Relaxed point defects in Te4O9 (R-3)

Each is one defect in a periodic cell, named by the atoms that it adds and removes. Nearby atoms may have rearranged, and its site needn't be the most stable one. Unless it was free, the lattice is the bulk crystal's, which may come from another functional.

Sb in place of one Te atom (O72SbTe31, charge -1), loosely relaxed in r2SCAN+rVV10:
104
Lattice="0 10.7701 4.8215 9.3272 -5.3851 4.8215 9.3272 5.3851 -4.8215" pbc="T T T"
O 9.881 3.896 -3.396
O 7.763 5.647 -3.4
O 10.337 6.607 -3.401
Sb 9.327 5.386 -2.2
O 11.725 2.428 -1.75
O 5.571 4.79 -1.747
O 10.692 8.936 -1.747
Te 7.241 2.55 -1.219
Te 12.827 4.996 -1.221
Te 7.915 8.611 -1.222
O 8.415 4.098 -1.032
O 10.9 5.24 -1.034
O 8.667 6.82 -1.034
O 5.306 1.293 1.075
O 14.594 1.291 1.064
O 3.15 2.872 1.064
O 12.45 2.853 1.08
O 5.577 3.946 1.079
O 14.884 3.946 1.074
O 9.96 9.354 1.08
O 7.796 10.914 1.076
O 10.244 11.99 1.063
Te 6.087 -0.563 1.248
Te 15.416 -0.567 1.231
Te 1.129 3.086 1.231
Te 10.453 3.097 1.237
Te 6.785 5.554 1.236
Te 16.1 5.551 1.248
Te 10.746 7.503 1.238
Te 5.797 11.166 1.25
Te 11.437 13.635 1.229
O 9.865 -1.449 1.441
O 7.815 0.256 1.43
O 10.31 1.196 1.438
O 5.21 6.627 1.44
O 14.526 6.637 1.434
O 3.143 8.336 1.439
O 12.464 8.329 1.439
O 5.642 9.26 1.431
O 14.978 9.263 1.44
O 12.62 -0.842 1.743
O 8.399 3.296 1.749
O 2.29 5.648 1.744
O 7.984 7.235 1.749
O 13.076 11.346 1.742
O 3.327 -0.853 1.757
O 17.732 3.31 1.757
O 11.601 5.624 1.75
O 6.925 13.701 1.759
Te 4.665 2.693 2.192
Te 13.992 2.692 2.191
Te 9.329 10.77 2.191
Te 9.326 0.004 2.62
Te 4.668 8.076 2.621
Te 13.988 8.074 2.621
O 11.716 -2.936 3.077
O 5.622 -0.603 3.075
O 10.666 3.544 3.078
O 7.065 5.147 3.076
O 16.365 5.169 3.076
O 0.928 7.478 3.077
O 10.253 7.464 3.078
O 5.995 11.586 3.078
O 15.34 11.613 3.077
O 3.682 1.513 3.372
O 12.995 1.51 3.376
O 6.188 2.44 3.378
O 15.505 2.431 3.372
O 4.139 4.148 3.374
O 13.448 4.139 3.376
O 8.348 9.578 3.378
O 10.851 10.499 3.376
O 8.798 12.213 3.369
Te 7.216 -2.857 3.574
Te 12.865 -0.389 3.574
Te 7.904 3.26 3.584
Te 2.559 5.209 3.575
Te 11.881 5.213 3.585
Te 8.2 7.683 3.584
Te 17.522 7.678 3.575
Te 3.245 11.334 3.575
Te 12.563 11.335 3.574
O 8.438 -1.255 3.739
O 10.856 -0.138 3.738
O 8.685 1.401 3.743
O 3.78 6.824 3.74
O 13.097 6.821 3.744
O 6.2 7.933 3.743
O 15.523 7.935 3.739
O 4.021 9.474 3.739
O 13.347 9.468 3.74
O 9.972 3.986 5.897
O 7.796 5.527 5.896
O 10.219 6.639 5.896
Te 10.755 2.124 6.064
Te 5.79 5.778 6.064
Te 11.44 8.25 6.063
O 7.987 1.86 6.557
O 13.051 5.985 6.557
O 6.947 8.309 6.555
Te 9.328 5.385 7.017
O 8.343 4.194 8.194
O 10.852 5.127 8.195
O 8.789 6.835 8.192

Sb in place of one Te atom (O72SbTe31, charge +1), loosely relaxed in r2SCAN+rVV10:
104
Lattice="0 10.7701 4.8215 9.3272 -5.3851 4.8215 9.3272 5.3851 -4.8215" pbc="T T T"
O 9.909 3.913 -3.393
O 7.836 5.603 -3.405
O 10.351 6.559 -3.418
Te 9.368 5.367 -2.226
O 11.672 2.408 -1.678
O 5.602 4.792 -1.72
O 10.729 8.869 -1.719
Te 7.953 8.66 -1.255
Te 7.238 2.511 -1.206
Te 12.917 5.003 -1.225
O 8.472 4.124 -1.088
O 10.899 5.246 -1.093
O 8.727 6.778 -1.134
Te 6.675 5.703 0.937
O 5.358 1.327 1.107
O 14.655 1.283 1.091
O 12.484 2.841 1.087
O 3.187 2.875 1.096
O 14.901 3.944 1.089
O 5.639 3.995 1.136
O 7.655 7.537 1.111
O 9.93 9.28 1.139
O 7.79 10.868 1.134
O 10.227 11.961 1.122
Te 10.485 3.045 1.169
Te 1.162 3.082 1.247
Te 10.773 7.445 1.173
Te 6.119 -0.556 1.264
Te 15.432 -0.582 1.262
Te 16.09 5.576 1.268
Te 5.789 11.166 1.305
Te 11.465 13.569 1.294
O 5.075 6.619 1.444
O 9.865 -1.472 1.484
O 7.834 0.281 1.476
O 10.357 1.157 1.454
O 14.496 6.63 1.496
O 3.075 8.363 1.483
O 5.615 9.264 1.536
O 14.955 9.26 1.503
O 8.412 3.194 1.639
O 12.399 8.349 1.559
O 17.776 3.31 1.719
O 11.639 5.656 1.75
O 3.377 -0.908 1.782
O 12.645 -0.855 1.769
O 2.225 5.624 1.799
O 13.049 11.369 1.812
O 6.935 13.678 1.777
Te 4.715 2.726 2.218
Te 14.021 2.685 2.207
Te 9.327 10.724 2.251
Te 9.349 -0.013 2.635
Te 4.585 8.069 2.65
O 7.442 5.603 2.739
Te 13.98 8.068 2.69
O 9.89 7.164 2.937
O 10.622 3.548 3.009
Sb 7.973 7.642 2.979
O 11.7 -2.957 3.098
O 5.627 -0.549 3.104
O 16.375 5.142 3.089
O 0.905 7.523 3.122
O 6.024 11.607 3.137
O 15.362 11.618 3.099
O 3.734 1.523 3.402
O 13.029 1.508 3.395
O 15.547 2.442 3.398
O 6.244 2.574 3.413
O 13.452 4.131 3.389
O 4.156 4.165 3.408
O 8.348 9.489 3.424
O 10.846 10.441 3.425
O 8.792 12.169 3.435
Te 8.045 3.234 3.487
Te 7.232 -2.862 3.6
Te 12.86 -0.39 3.594
Te 2.546 5.172 3.616
Te 11.878 5.183 3.589
Te 17.523 7.719 3.618
Te 3.189 11.326 3.617
Te 12.544 11.311 3.646
O 8.436 -1.222 3.772
O 10.864 -0.125 3.774
O 8.714 1.432 3.777
O 3.744 6.818 3.789
O 13.028 6.831 3.795
O 6.208 7.836 3.77
O 15.505 7.899 3.803
O 4.023 9.455 3.807
O 13.357 9.468 3.81
O 7.78 5.595 5.836
O 9.906 3.968 5.862
O 10.241 6.622 5.866
Te 10.7 2.117 6.103
Te 5.774 5.772 6.095
Te 11.432 8.232 6.077
O 7.977 1.854 6.608
O 13.071 5.982 6.619
O 6.922 8.344 6.596
Te 9.304 5.394 6.977
O 8.285 4.226 8.154
O 10.825 5.097 8.159
O 8.807 6.854 8.158

Sb in place of one Te atom (O72SbTe31, charge +3), loosely relaxed in r2SCAN+rVV10:
104
Lattice="0 10.7701 4.8215 9.3272 -5.3851 4.8215 9.3272 5.3851 -4.8215" pbc="T T T"
O 7.824 5.656 -3.48
Sb 9.531 5.377 -2.575
O 11.715 2.423 -1.757
O 5.614 4.813 -1.726
O 10.705 8.869 -1.731
Te 12.877 4.979 -1.311
Te 7.804 8.776 -1.268
Te 7.113 2.355 -1.242
O 10.925 5.254 -1.24
O 8.385 4.769 -0.929
O 8.548 6.22 -0.94
O 5.337 1.319 1.014
O 3.171 2.945 1.027
O 12.469 2.866 1.041
O 14.641 1.303 1.077
O 5.604 3.947 1.052
O 14.937 3.951 1.091
O 9.922 9.33 1.074
O 7.775 10.92 1.092
O 10.253 11.945 1.054
Te 6.114 -0.576 1.242
Te 15.42 -0.536 1.242
O 1.098 1.32 1.186
Te 10.457 3.08 1.24
Te 1.203 3.23 1.212
Te 16.097 5.6 1.217
Te 5.759 11.14 1.235
Te 11.535 13.491 1.192
Te 6.746 5.591 1.292
Te 10.738 7.495 1.269
O 9.92 14.541 1.27
O 9.867 -1.453 1.454
O 7.818 0.274 1.458
O 10.342 1.183 1.461
O 5.153 6.628 1.49
O 14.518 6.61 1.476
O 3.125 8.35 1.475
O 12.453 8.325 1.461
O 14.977 9.247 1.467
O 5.648 9.268 1.484
O 3.378 -0.924 1.684
O 8.422 3.3 1.742
O 12.67 -0.859 1.75
O 17.74 3.193 1.788
O 2.232 5.611 1.806
O 11.568 5.629 1.75
O 7.94 7.253 1.786
O 13.054 11.353 1.761
O 6.976 13.723 1.802
Te 4.695 2.703 2.166
Te 13.98 2.713 2.176
Te 9.332 10.744 2.196
Te 9.342 -0.005 2.637
Te 4.634 8.076 2.671
Te 13.979 8.077 2.659
O 11.694 -2.957 3.077
O 5.603 -0.56 3.072
O 10.703 3.522 3.074
O 7.032 5.13 3.113
O 16.401 5.126 3.123
O 0.908 7.528 3.112
O 10.228 7.472 3.099
O 6.013 11.605 3.137
O 15.344 11.627 3.074
O 3.672 1.496 3.28
O 12.989 1.531 3.356
O 6.206 2.404 3.355
O 15.495 2.453 3.402
O 4.166 4.134 3.37
O 13.469 4.164 3.358
O 8.317 9.61 3.4
O 10.835 10.496 3.394
O 8.783 12.247 3.37
Te 7.236 -2.871 3.579
Te 12.881 -0.363 3.566
Te 7.907 3.254 3.574
Te 2.576 5.161 3.629
Te 11.87 5.2 3.586
Te 8.182 7.708 3.615
Te 17.535 7.733 3.621
Te 3.174 11.337 3.608
Te 12.551 11.325 3.604
O 8.447 -1.25 3.772
O 10.89 -0.157 3.759
O 8.711 1.401 3.763
O 3.742 6.818 3.784
O 13.08 6.817 3.766
O 6.172 7.937 3.789
O 15.511 7.899 3.779
O 4.012 9.495 3.774
O 13.347 9.479 3.773
O 7.778 5.544 5.849
O 9.926 3.963 5.867
O 10.238 6.618 5.858
Te 10.74 2.133 6.099
Te 5.785 5.758 6.071
Te 11.432 8.243 6.053
O 7.973 1.807 6.62
O 13.107 6.007 6.611
O 6.941 8.338 6.566
Te 9.309 5.391 6.973
O 10.83 5.089 8.149
O 8.806 6.847 8.147
O 8.29 4.229 8.155

Sb in place of one Te atom (O72SbTe31, atomic moments summing to 0.9 μB), loosely relaxed in r2SCAN+rVV10:
104
Lattice="0 10.7701 4.8215 9.3272 -5.3851 4.8215 9.3272 5.3851 -4.8215" pbc="T T T"
O 9.891 3.898 -3.404
O 7.764 5.68 -3.386
O 10.356 6.606 -3.392
Sb 9.339 5.381 -2.212
O 5.56 4.758 -1.771
O 11.704 2.423 -1.741
O 10.699 8.915 -1.735
Te 7.228 2.566 -1.25
Te 12.84 5.009 -1.24
Te 7.906 8.602 -1.244
O 8.424 4.103 -1.037
O 10.911 5.247 -1.024
O 8.685 6.828 -1.03
O 5.301 1.288 1.079
O 14.599 1.289 1.067
O 3.16 2.875 1.063
O 12.443 2.853 1.069
O 5.591 3.942 1.067
O 14.881 3.946 1.081
O 9.95 9.346 1.07
O 7.782 10.904 1.065
O 10.232 11.985 1.064
Te 15.431 -0.558 1.221
Te 1.156 3.087 1.24
Te 10.434 3.086 1.226
Te 6.786 5.562 1.223
Te 10.764 7.504 1.23
Te 5.768 11.136 1.207
Te 11.435 13.614 1.228
Te 6.077 -0.57 1.259
Te 16.117 5.548 1.263
O 7.798 0.254 1.449
O 10.308 1.188 1.446
O 5.2 6.608 1.448
O 14.547 6.637 1.444
O 3.144 8.318 1.439
O 12.473 8.344 1.447
O 5.651 9.236 1.431
O 14.987 9.27 1.445
O 9.846 -1.453 1.451
O 12.599 -0.805 1.706
O 8.395 3.267 1.736
O 17.732 3.31 1.75
O 11.635 5.638 1.73
O 7.967 7.245 1.731
O 6.969 13.735 1.72
O 3.335 -0.869 1.758
O 2.26 5.634 1.766
O 13.086 11.367 1.756
Te 4.684 2.704 2.188
Te 13.974 2.694 2.191
Te 9.31 10.762 2.187
Te 9.317 -0.001 2.629
Te 4.663 8.062 2.622
Te 14.005 8.08 2.627
O 11.781 -2.914 3.03
O 5.943 11.624 3.025
O 5.602 -0.583 3.101
O 10.65 3.565 3.057
O 7.092 5.148 3.059
O 16.353 5.132 3.104
O 10.25 7.445 3.061
O 0.936 7.506 3.1
O 15.357 11.604 3.098
O 3.676 1.518 3.366
O 12.991 1.501 3.369
O 6.194 2.442 3.381
O 15.506 2.412 3.367
O 4.148 4.148 3.371
O 13.439 4.133 3.383
O 8.343 9.569 3.378
O 10.847 10.487 3.361
O 8.772 12.203 3.367
Te 12.845 -0.403 3.548
Te 3.278 11.331 3.541
Te 7.227 -2.87 3.597
Te 7.914 3.26 3.578
Te 2.563 5.199 3.593
Te 11.875 5.225 3.574
Te 8.19 7.67 3.572
Te 17.544 7.701 3.603
Te 12.55 11.334 3.577
O 10.851 -0.15 3.745
O 3.774 6.816 3.748
O 13.104 6.828 3.743
O 6.195 7.92 3.746
O 15.534 7.941 3.75
O 4.025 9.467 3.738
O 13.354 9.479 3.746
O 8.426 -1.251 3.755
O 8.689 1.401 3.752
O 9.977 3.991 5.898
O 7.807 5.54 5.902
O 10.226 6.65 5.888
Te 11.429 8.268 6.029
Te 10.746 2.123 6.079
Te 5.809 5.786 6.079
O 13.037 5.924 6.508
O 8.005 1.831 6.594
O 6.92 8.314 6.586
Te 9.345 5.395 7.017
O 8.35 4.211 8.199
O 10.864 5.153 8.196
O 8.806 6.846 8.195

Sb in place of one Te atom (O72SbTe31, charge +2, atomic moments summing to 0.9 μB), loosely relaxed in r2SCAN+rVV10:
104
Lattice="0 10.7701 4.8215 9.3272 -5.3851 4.8215 9.3272 5.3851 -4.8215" pbc="T T T"
O 10.151 6.701 -3.369
O 10.431 4.222 -2.87
Sb 8.875 5.697 -2.288
O 5.597 4.832 -1.823
O 10.841 4.881 -1.742
O 10.71 8.91 -1.676
O 11.65 2.367 -1.586
Te 7.13 2.613 -1.333
O 8.362 4.219 -1.189
Te 7.771 8.829 -1.161
Te 13.311 4.889 -1.137
O 8.56 6.976 -0.931
O 14.511 1.316 1.011
O 12.395 2.895 1.04
O 14.823 3.979 1.001
Te 15.206 -0.587 1.112
O 16.936 0.282 1.106
O 5.298 1.238 1.065
O 3.098 2.788 1.093
O 5.541 3.925 1.069
O 9.923 9.452 1.074
O 7.76 11.01 1.067
O 10.214 12.117 1.133
Te 6.136 -0.595 1.238
Te 10.38 3.075 1.216
Te 16.11 5.606 1.208
Te 10.704 7.58 1.229
Te 5.715 11.148 1.211
Te 1.128 3.199 1.288
Te 6.772 5.537 1.294
O 14.521 6.679 1.322
Te 11.844 13.212 1.342
O 9.886 -1.482 1.446
O 7.855 0.208 1.439
O 12.443 8.377 1.356
O 14.916 9.331 1.375
O 10.335 1.177 1.453
O 5.204 6.612 1.504
O 3.16 8.321 1.527
O 5.681 9.252 1.499
O 6.916 13.772 1.636
O 12.652 -0.846 1.735
O 8.357 3.234 1.736
O 11.531 5.678 1.675
O 2.322 5.587 1.79
O 8.001 7.2 1.804
O 3.871 -1.282 1.94
O 17.714 3.46 1.854
O 12.944 11.567 1.864
Te 4.662 2.657 2.174
Te 13.927 2.725 2.151
Te 9.252 10.819 2.218
Te 13.963 8.097 2.54
Te 9.353 -0.034 2.636
Te 4.689 8.062 2.688
O 10.612 3.579 3.034
O 5.916 11.703 3.021
O 11.765 -2.956 3.072
O 7.036 5.089 3.118
O 16.226 5.243 3.073
O 0.894 7.402 3.08
O 10.269 7.575 3.08
O 15.41 11.53 3.144
O 5.853 -0.439 3.209
O 3.675 1.347 3.299
O 15.478 2.486 3.293
O 13.399 4.165 3.334
O 12.977 1.527 3.352
O 6.171 2.381 3.364
O 4.136 4.063 3.401
O 8.251 9.618 3.356
O 10.75 10.506 3.426
O 8.705 12.277 3.374
Te 11.829 5.25 3.511
Te 12.876 -0.373 3.574
Te 7.887 3.209 3.587
Te 2.583 5.151 3.622
Te 8.228 7.719 3.615
Te 17.494 7.676 3.56
Te 3.271 11.319 3.595
Te 7.292 -2.926 3.667
O 13.079 6.842 3.657
O 15.489 7.999 3.675
O 13.288 9.498 3.653
O 8.487 -1.308 3.769
O 10.887 -0.176 3.751
O 8.7 1.356 3.756
O 3.793 6.806 3.825
O 6.222 7.888 3.808
O 4.076 9.469 3.814
Te 12.441 11.298 3.771
O 9.999 3.945 5.902
O 7.85 5.501 5.879
O 10.258 6.595 5.89
Te 10.793 2.091 6.091
Te 5.948 5.819 6.103
Te 11.451 8.204 6.062
O 7.954 1.868 6.533
O 13.026 5.898 6.554
O 6.872 8.277 6.674
Te 9.395 5.342 7.03
O 8.38 4.186 8.205
O 10.881 5.093 8.238
O 8.859 6.818 8.166
